Relaxed structures: amorphous As29Sb22Se30Te19

A learned potential made each cell by melting and quenching, and DFT then relaxed it at 0 K.

A cell of the glass, with its volume free (As28Sb22Se30Te19), relaxed in r2SCAN+rVV10:
99
Lattice="14.468 0 0 0 14.468 0 0 0 14.468" pbc="T T T"
Se 11.058 5.153 0.144
Te 14.172 2.603 0.229
As 4.825 6.87 0.365
Se 13.222 13.26 0.427
Se 6.87 9.708 0.463
Se 7.864 0.764 0.703
Se 10.458 10.973 0.875
As 9.336 3.75 1.091
As 6.998 13.026 1.12
As 1.906 11.838 1.176
As 4.102 4.713 1.437
As 10.225 6.991 1.492
Te 13.696 8.554 1.774
As 8.073 5.767 2.017
As 4.928 14.1 2.025
Sb 13.454 0.726 2.329
Se 4.107 11.835 2.265
Te 1.795 5.6 2.449
Sb 8.614 9.896 2.389
Sb 12.347 11.121 2.708
Sb 2.341 8.319 3.14
As 10.607 2.979 3.158
Se 7.813 12.215 3.266
Te 1.465 14.332 3.362
Te 11.487 6.524 3.784
Te 8.712 1.354 3.936
Se 11.799 13.721 4.06
Se 4.828 7.737 4.152
Se 5.515 0 4.361
Te 13.62 2.812 4.43
As 9.587 4.845 4.384
Se 6.328 3.919 4.588
Se 10.956 10.027 4.657
Sb 4.235 2.326 4.827
Se 0.805 8.288 5.247
As 13.586 12.532 5.225
Te 3.134 11.047 5.43
As 1.085 1.328 5.507
Sb 0.513 5.624 5.501
Sb 6.006 9.787 5.557
Te 7.899 7.543 5.842
Sb 5.563 5.887 6.118
Se 2.688 4.637 6.397
As 3.203 13.546 6.435
Sb 8.676 2.002 6.735
Se 9.861 4.417 6.744
Sb 11.558 11.617 6.7
Te 7.223 13.093 6.941
As 13.985 14.334 6.855
Se 10.875 0.828 7.418
As 3.538 7.809 7.523
Te 4.598 1.929 7.614
Sb 12.402 3.127 7.589
Te 10.936 8.018 7.734
As 2.26 9.963 7.683
Te 13.18 9.634 7.89
Se 14.002 5.793 7.99
As 5.539 9.179 8.177
As 4.974 13.823 8.173
Te 1.344 13.068 8.256
Se 0.172 2.142 8.877
Se 4.061 10.864 9.119
Sb 1.651 4.785 9.214
Te 8.417 11.931 9.152
Te 6.35 5.121 9.395
Se 2.544 7.33 9.628
Sb 7.893 7.462 9.611
Se 11.348 3.611 9.929
Te 12.395 13.571 10.297
Sb 9.616 14.266 10.357
Sb 11.697 7.805 10.476
Se 6.785 1.329 10.564
Te 3.005 0.819 11.015
Sb 13.016 1.876 10.968
Se 10.562 10.027 11.211
Se 0.065 10.873 11.245
Sb 8.136 3.468 11.275
Se 9.635 6.376 11.339
Se 6.663 8.847 11.492
Te 0.036 5.123 11.652
Sb 3.054 12.571 12.022
As 4.536 4.188 12.157
Se 5.635 12.887 12.306
As 5.287 0.807 12.403
As 4.052 6.584 12.463
Sb 1.086 8.869 12.551
Se 9.149 12.941 12.581
Se 10.293 2.014 12.751
Sb 12.433 10.994 12.836
Sb 8.498 8.467 13.242
Sb 0.258 0.215 13.287
As 1.837 5.839 13.418
As 6.574 3.805 13.487
As 13.167 8.48 13.705
As 2.899 3.662 13.994
As 9.996 0.097 14.157
As 7.101 6.129 14.197
Se 2.77 10.056 14.164
As 2.567 13.831 14.315

A cell of the glass, with its volume free (As30Sb22Se30Te19), relaxed in r2SCAN+rVV10:
101
Lattice="14.6973 0 0 0 14.6973 0 0 0 14.6973" pbc="T T T"
Sb 10.007 0.528 0.049
Se 11.899 8.277 0.057
Te 10.879 3.248 0.322
Te 14.582 4.431 0.468
As 5.116 8.078 0.612
As 8.919 10.256 0.728
As 12.049 12.685 1.246
Se 13.086 0.147 1.286
Sb 4.289 5.615 1.263
Sb 8.879 7.737 1.773
As 0.512 8.137 1.769
As 13.012 9.299 1.936
Se 7.074 10.845 2.19
Sb 2.068 0.946 2.263
As 2.58 9.409 2.411
Se 6.361 5.081 2.722
As 6.444 8.55 2.698
Te 9.143 0.479 2.77
Se 4.29 14.3 2.85
Sb 5.521 2.549 3.045
Sb 10.046 3.147 3.112
Se 3.009 3.147 3.353
As 12.157 7.484 3.4
Se 12.769 12.058 3.481
Se 12.669 3.163 3.606
As 0.539 6.365 3.682
Te 3.027 7.246 3.997
Te 10.13 9.037 3.987
Se 1.743 11.052 3.957
Sb 12.927 14.644 4.011
Te 0.889 0.323 4.83
Sb 4.254 11.235 4.817
As 13.959 8.129 4.967
As 4.143 13.876 5.219
As 11.383 5.43 5.847
Sb 6.792 14.18 5.767
Se 10.403 1.817 5.858
Te 5.811 2.859 5.896
As 7.783 4.621 5.872
As 12.472 3.192 6.027
Te 7.517 11.322 5.99
Te 0.551 4.767 6.223
Sb 10.499 12.464 6.249
Se 6.655 6.749 6.251
As 13.406 6.555 6.837
Se 11.662 10.203 6.809
Se 12.747 13.865 6.957
Sb 8.817 8.006 7.072
Sb 14.026 11.604 7.163
Se 4.043 10.928 7.402
As 3.758 8.544 7.513
As 10.313 5.955 8.015
Te 1.148 8.606 8.024
Te 1.78 13.481 8.015
Te 9.331 2.047 8.159
Te 2.883 5.077 8.183
As 8.338 4.456 8.263
Te 5.946 14.373 8.418
As 3.523 2.575 8.587
Se 9.841 13.048 8.688
Sb 7.473 11.991 8.852
Sb 0.303 0.975 8.964
Te 12.549 3.775 9.473
Se 5.114 4.114 9.503
Se 13.662 11.368 9.738
Se 4.406 8.315 9.866
Te 8.222 8.406 9.874
As 10.807 8.999 10.1
Sb 1.538 11.654 10.23
As 2.377 1.625 10.549
Sb 2.009 7.401 10.471
Se 4.657 11.801 10.926
Te 13.466 5.926 10.966
As 13.97 14.433 11.146
Sb 8.339 1.248 11.327
Se 10.927 0.66 11.583
As 0.949 3.37 11.551
Se 7.926 13.364 11.627
Se 11.332 7.157 11.668
Se 10.712 10.768 11.778
As 11.979 2.803 11.886
As 5.493 13.819 11.854
As 6.399 6.022 12.029
Se 8.55 4.852 12.146
Se 1.254 13.461 12.086
Se 1.623 9.335 12.447
As 14.121 1.73 12.648
Sb 12.891 9.868 12.865
Sb 4.242 10.032 12.91
Te 7.532 9.874 13.177
Se 2.612 6.169 13.34
Se 5.306 4.447 13.541
As 2.02 3.793 13.775
As 7.569 1.289 13.87
Sb 0.221 7.03 13.987
As 7.063 7.44 13.991
Se 13.731 11.779 14.428
Te 4.025 1.197 14.483
Sb 7.895 3.87 14.492
Sb 5.472 13.472 14.527
Se 3.432 11.804 14.589

A cell of the glass, with its volume free (As28Sb22Se30Te19), relaxed in r2SCAN+rVV10:
99
Lattice="14.3954 0 0 0 14.3954 0 0 0 14.3954" pbc="T T T"
Te 1.914 7.2 0.076
Sb 10.34 14.209 0.199
Se 8.329 8.756 0.266
Sb 14.163 9.083 0.46
Sb 7.241 3.41 0.668
Sb 10.521 5.764 0.734
As 10.381 10.219 0.771
Se 12.997 5.104 1.1
Se 6.291 5.837 1.24
As 2.104 13.248 1.157
Te 12.697 12.064 1.342
As 3.039 10.935 1.382
Te 2.343 4.07 1.761
Se 9.668 3.516 1.89
Se 8.196 13.344 1.971
As 3.537 0.192 2.723
As 8.958 11.196 2.686
Se 14.246 1.356 2.859
Se 6.28 2.273 2.867
Se 11.529 8.863 2.891
As 9.847 7.215 2.987
As 4.818 11.512 3.003
As 0.683 12.846 3.186
Te 3.613 7.643 3.315
Sb 4.967 5.061 3.392
Sb 6.02 9.104 3.355
As 2.041 2.066 3.496
Sb 12.775 3.708 3.461
As 1.192 10.408 3.71
Sb 11.261 11.959 3.885
Te 0.662 5.303 3.976
Se 10.936 0.187 4.16
Sb 8.033 3.147 4.629
As 2.543 13.699 4.805
Se 7.208 5.594 4.857
Te 10.789 5.634 4.86
As 3.223 11.313 4.871
Se 6.626 13.187 5.407
Sb 13.079 0.262 5.915
Se 6.234 9.241 5.944
Te 14.001 10.862 5.859
Se 4.225 3.137 6.066
Se 12.636 2.83 6.273
Sb 12.746 7.242 6.355
Se 9.48 11.666 6.364
As 6.342 2.18 6.644
Sb 8.929 14.307 6.61
Sb 3.409 8.551 6.712
As 0.562 3.474 6.852
Se 10.548 8.577 7.119
Sb 6.611 11.61 7.438
Sb 5.17 6.443 7.569
Te 1.197 1.133 7.824
Se 1.137 7.366 7.805
Se 9.446 2.909 7.864
As 7.35 3.932 8.023
Sb 11.516 11.44 7.996
Te 1.155 11.144 8.136
Te 3.499 4.224 8.324
Se 12.176 5.569 8.289
Se 4.199 12.55 8.299
Te 11.537 14.288 8.375
As 14.333 4.717 8.966
Sb 5.286 0.335 9.128
Se 7.993 7.934 9.131
Se 4.432 8.416 9.145
Se 7.791 13.871 9.07
As 0.173 9.002 9.309
As 10.351 8.388 9.543
As 13.311 2.739 10.078
Se 10.14 10.762 10.082
As 6.964 3.249 10.438
Se 0.742 13.83 10.6
Sb 1.354 1.961 10.934
Te 9.427 4.117 10.857
Te 6.875 11.083 11.005
Se 2.455 5.166 11.232
As 6.858 8.436 11.194
As 1.865 8.943 11.163
As 6.219 5.432 11.266
As 4.277 11.491 11.478
Se 13.175 11.118 11.785
Te 12.655 4.51 11.923
Te 4.732 14.081 11.961
As 0.867 6.843 12.083
Se 11.773 0.438 12.231
As 8.933 7.931 12.508
As 8.191 5.51 12.79
As 0.847 10.526 12.796
Sb 13.951 13.473 12.864
Sb 4.285 5.369 13.137
Se 8.249 0.893 13.3
Te 12.089 8.114 13.296
Se 9.734 11.999 13.304
Te 0.751 1.932 13.782
Sb 7.238 12.913 13.761
Sb 12.416 2.575 13.929
Te 4.815 10.464 13.869
Te 4.244 2.713 14.075

A cell of the glass, with its volume free (As30Sb22Se30Te19), relaxed in r2SCAN+rVV10:
101
Lattice="14.6539 0 0 0 14.6539 0 0 0 14.6539" pbc="T T T"
Se 3.071 0.601 0.022
Te 6.456 11.127 0.023
As 10.768 0.589 0.311
Sb 8.455 13.147 0.395
As 12.998 3.15 0.504
Sb 12.033 7.978 0.527
As 9.895 4.768 0.58
Sb 5.113 4.756 0.721
Se 6.684 0.952 0.947
As 14.176 14.569 1.121
As 10.844 2.702 1.641
Sb 8.317 6.852 1.553
As 4.717 14.415 1.61
Te 1.723 3.459 2.025
Se 11.582 5.86 1.973
Se 3.528 10.297 2.257
Se 11.996 14.39 2.274
As 14.174 2.032 2.419
Sb 11.193 11.43 2.443
Te 3.638 6.408 2.496
Te 0.229 7.244 2.52
As 2.512 12.47 2.53
As 5.766 11.212 2.558
Te 6.712 3.767 2.83
Te 0.014 11.736 2.982
As 6.749 9.054 3.342
Se 10.316 8.972 3.363
As 0.212 4.884 3.717
Te 8.85 12.478 3.654
Sb 4.16 0.914 4.023
Sb 13.626 8.98 4.488
As 3.826 4.741 4.55
As 8.621 9.979 4.738
Se 3.258 13.16 4.712
Sb 8.379 1.632 4.781
Sb 4.579 8.356 4.803
As 7.327 5.492 4.864
Se 6.349 14.63 5.009
Te 11.762 3.287 5.43
Se 1.498 9.58 5.379
Se 14.596 0.343 5.479
Se 1.681 5.25 5.575
Sb 0.203 12.427 5.834
Sb 11.687 0.506 6.034
As 5.26 6.102 6.089
Se 12.384 11.377 6.098
Se 7.705 3.622 6.33
Se 9.091 7.242 6.475
Se 13.168 7.442 6.535
Se 9.139 0.533 6.97
Te 4.672 10.125 7.112
As 2.068 9.807 7.708
Te 3.364 14.38 7.947
Sb 13.298 9.619 8.017
Sb 0.61 0.831 8.201
Sb 11.347 3.557 8.275
As 10.459 6.655 8.295
As 1.905 7.392 8.334
Te 9.364 10.216 8.289
Se 12.338 1.1 8.536
As 3.969 3.482 8.466
Se 13.752 4.52 8.647
Sb 7.211 8.23 8.638
Te 6.878 12.744 8.894
Se 14.554 13.059 8.968
As 6.275 4.041 9.2
Se 10.374 13.401 9.433
As 11.181 8.771 9.488
Te 6.717 1.453 9.631
As 3.837 6.921 9.848
As 3.992 1.39 9.852
As 2.617 4.75 10.101
Se 8.746 6.64 10.065
Sb 4.739 11.312 10.099
Te 0.09 7.585 10.206
As 8.832 11.759 10.397
Sb 12.638 13.537 10.764
Te 0.878 1.598 11.214
Sb 14.115 4.021 11.198
Te 6.503 9.422 11.25
As 1.594 9.364 11.472
Se 12.657 11.011 11.549
Sb 5.975 5.209 11.595
Te 11.474 2.981 11.685
Se 4.555 13.325 11.857
As 3.48 7.887 12.127
As 3.65 3.952 12.177
Se 0.878 12.915 12.413
Se 8.508 14.117 12.554
Sb 10.482 5.543 12.663
Sb 6.414 1.005 12.754
Te 7.733 3.547 13.072
Se 12.799 6.693 13.06
Te 2.352 5.855 13.45
As 14.007 11.442 13.545
Se 0.669 9.392 13.681
As 12.961 1.013 13.812
Sb 3.036 12.752 13.873
Se 9.534 8.135 14.298
Se 6.303 6.927 14.557
Se 10.609 11.578 14.586

A cell of the glass, with its volume free (As28Sb22Se30Te19), relaxed in r2SCAN+rVV10:
99
Lattice="14.4101 0 0 0 14.4101 0 0 0 14.4101" pbc="T T T"
As 5.902 13.16 0.117
Sb 8.809 6.381 0.304
As 11.451 6.952 0.328
Te 11.609 11.454 0.253
Te 6.125 9.172 0.548
Se 0.184 5.025 1.046
Se 11.25 1.497 1.081
Sb 3.8 5.655 1.197
Te 8.833 9.284 1.333
Sb 13.733 0.719 1.434
As 1.225 10.878 1.403
Te 5.296 1.475 1.575
As 7.839 2.245 1.552
As 13.993 9.005 1.594
Sb 12.086 4.831 1.85
As 4.773 11.865 1.906
Sb 9.316 14.336 1.932
Sb 2.936 3.114 2.253
Te 13.21 12.617 2.537
Se 3.212 13.754 2.594
Se 9.214 5.732 2.787
As 0.517 7.366 3.259
Se 6.734 12.119 3.3
Te 5.218 6.626 3.383
Se 2.338 10.375 3.487
Te 11.568 8.861 3.68
Sb 7.147 4.465 3.859
As 12.719 6.477 3.926
Se 7.893 8.625 4.188
Te 10.172 11.783 4.436
As 2.05 12.6 4.412
Se 13.211 2.235 4.528
Se 9.725 2.832 4.487
As 9.453 0.389 4.61
Sb 5.278 0.32 4.746
Se 1.071 4.843 5.002
Se 3.857 2.492 5.154
Sb 6.174 10.342 5.232
Sb 11.985 14.062 5.209
As 0.427 8.881 5.271
As 9.824 8.294 5.61
Se 3.898 12.64 5.956
Se 2.624 8.232 6.086
Se 7.805 5.421 6.217
As 2.887 5.838 6.227
Sb 0.637 2.561 6.253
As 10.02 10.56 6.697
As 11.526 5.019 6.911
Se 13.499 7.61 6.899
Sb 9.359 3.385 6.979
As 7.813 11.57 7.019
Sb 5.22 3.414 7.342
Te 14.206 11.879 7.255
Te 6.473 0.898 7.355
Se 10.978 0.228 7.65
Se 2.515 0.134 8.225
Te 13.293 3.64 8.398
Te 5.144 9.027 8.397
Se 10.544 6.46 8.524
Sb 13.081 9.609 8.546
Sb 2.34 11.97 8.625
As 2.49 5.77 8.66
Se 2.981 3.388 8.882
As 7.217 10.419 9.151
As 12.733 0.095 9.289
As 0.113 5.855 9.52
Sb 6.06 6.552 9.523
Te 5.891 12.593 9.933
Te 6.954 3.407 10.222
Te 0.901 8.978 10.211
Sb 8.862 0.359 10.376
Se 9.805 12.293 10.352
Sb 1.878 0.65 10.679
Sb 9.478 5.027 10.668
As 12.161 12.465 10.718
Te 11.37 1.67 10.943
Se 8.131 7.255 10.986
Se 1.38 12.532 11.024
Se 1.172 4.817 11.487
Se 4.381 6.665 11.49
As 11.7 8.576 11.524
Se 4.393 0.464 11.608
As 4.752 11.12 11.818
Sb 4.693 4.116 12.028
Se 11.867 6.326 12.408
Sb 13.804 9.945 12.491
Se 8.475 0.148 12.947
Te 9.754 9.827 12.876
As 11.79 13.706 12.908
As 3.814 13.077 13.118
Sb 14.233 3.564 13.346
As 6.74 11.151 13.303
Se 9.596 3.846 13.394
Se 14.079 14.181 13.395
As 7.666 2.367 13.506
Te 2.346 2.399 13.905
As 0.559 7.989 13.934
Te 2.795 9.4 14.144
Se 5.881 4.741 14.32

A cell of the glass, with its volume free (As30Sb22Se30Te19), relaxed in r2SCAN+rVV10:
101
Lattice="14.6272 0 0 0 14.6272 0 0 0 14.6272" pbc="T T T"
Se 12.46 4.373 0.288
Sb 1.54 8.015 0.474
Se 11.287 13.555 0.644
Se 5.748 2.513 0.667
Sb 0.257 3.382 0.737
As 6.755 4.724 0.737
Te 7.998 7.968 0.985
Se 7.97 12.468 0.965
As 13.625 13.207 1.019
Se 9.546 2.372 1.175
Se 2.697 1.088 1.41
As 10.615 7.514 1.507
Te 4.922 9.782 1.562
Te 3.2 5.94 1.689
Se 13.988 7.197 1.766
Se 13.471 1.937 2.424
Sb 5.928 12.55 2.647
As 1.389 14.118 2.817
Se 10.636 5.736 3.145
Sb 13.751 9.476 3.132
Te 10.614 9.551 3.131
Se 1.887 9.879 3.503
Te 13.205 12.749 3.552
As 2.047 3.039 3.788
Te 7.159 6.867 3.893
Sb 9.751 13.654 3.951
Te 7.196 0.222 4.121
As 0.322 1.238 4.19
Sb 5.339 9.093 4.216
As 0.702 5.106 4.284
As 3.001 13.125 4.469
Se 6.874 11.152 4.614
Sb 9.781 7.303 5.05
Te 11.07 1.269 5.133
As 1.278 11.479 5.196
As 13.57 3.993 5.515
Se 13.555 8.207 5.536
Te 3.804 2.132 5.561
Sb 1.379 7.407 5.754
Se 9.854 12.207 6.144
Sb 8.608 2.18 6.245
As 2.669 14.536 6.483
Te 9.76 4.824 6.963
As 2.323 10.287 7.115
As 0.215 2.691 7.202
As 4.743 10.865 7.213
Sb 6.66 6.41 7.406
As 2.133 4.335 7.493
Sb 12.656 5.582 7.481
Se 7.91 8.683 7.468
Se 4.298 7.404 7.616
Te 4.845 13.564 7.621
Sb 10.837 13.981 7.724
Te 14.185 12.93 7.82
Se 6.24 3.265 8.145
Te 0.792 6.44 8.43
Se 8.794 0.807 8.451
Se 11.542 8.647 8.504
Se 13.036 3.215 8.685
As 4.513 1.872 9.006
As 1.693 11.763 8.988
Se 4.867 10.672 9.584
As 2.788 3.539 9.736
Se 10.214 12.159 9.694
As 6.72 5.109 9.821
Sb 12.493 10.818 9.823
Sb 13.588 0.203 9.926
Sb 8.039 9.655 9.905
Sb 3.873 8.23 10.16
Te 1.75 0.28 10.364
As 4.282 5.38 10.407
As 10.228 8.014 10.388
Se 0.786 9.961 10.369
Sb 10.41 4.332 11.034
Se 12.732 5.485 11.094
Se 5.336 1.387 11.229
Te 6.458 7.768 11.36
Sb 4.733 13.449 11.432
Te 7.412 12.553 11.808
As 11.838 9.167 11.922
Te 13.444 12.974 12.086
Se 10.76 1.942 12.174
As 2.18 1.563 12.649
Sb 1.746 11.182 12.567
Sb 10.678 12.981 12.765
Te 3.737 4.66 12.862
Se 0.688 6.903 12.871
As 7.409 4.295 13.04
Se 3.454 9.413 13.005
Se 14.516 2.028 13.141
Se 9.478 5.531 13.099
Sb 12.795 6.806 13.363
As 8.598 9.414 13.395
As 10.81 10.441 13.786
Sb 7.847 1.767 13.913
As 6.854 11.097 13.967
Se 4.651 13.689 14.024
As 2.311 14.219 14.193
As 11.526 2.038 14.501
As 5.004 6.316 14.459
Te 14.185 10.644 14.59
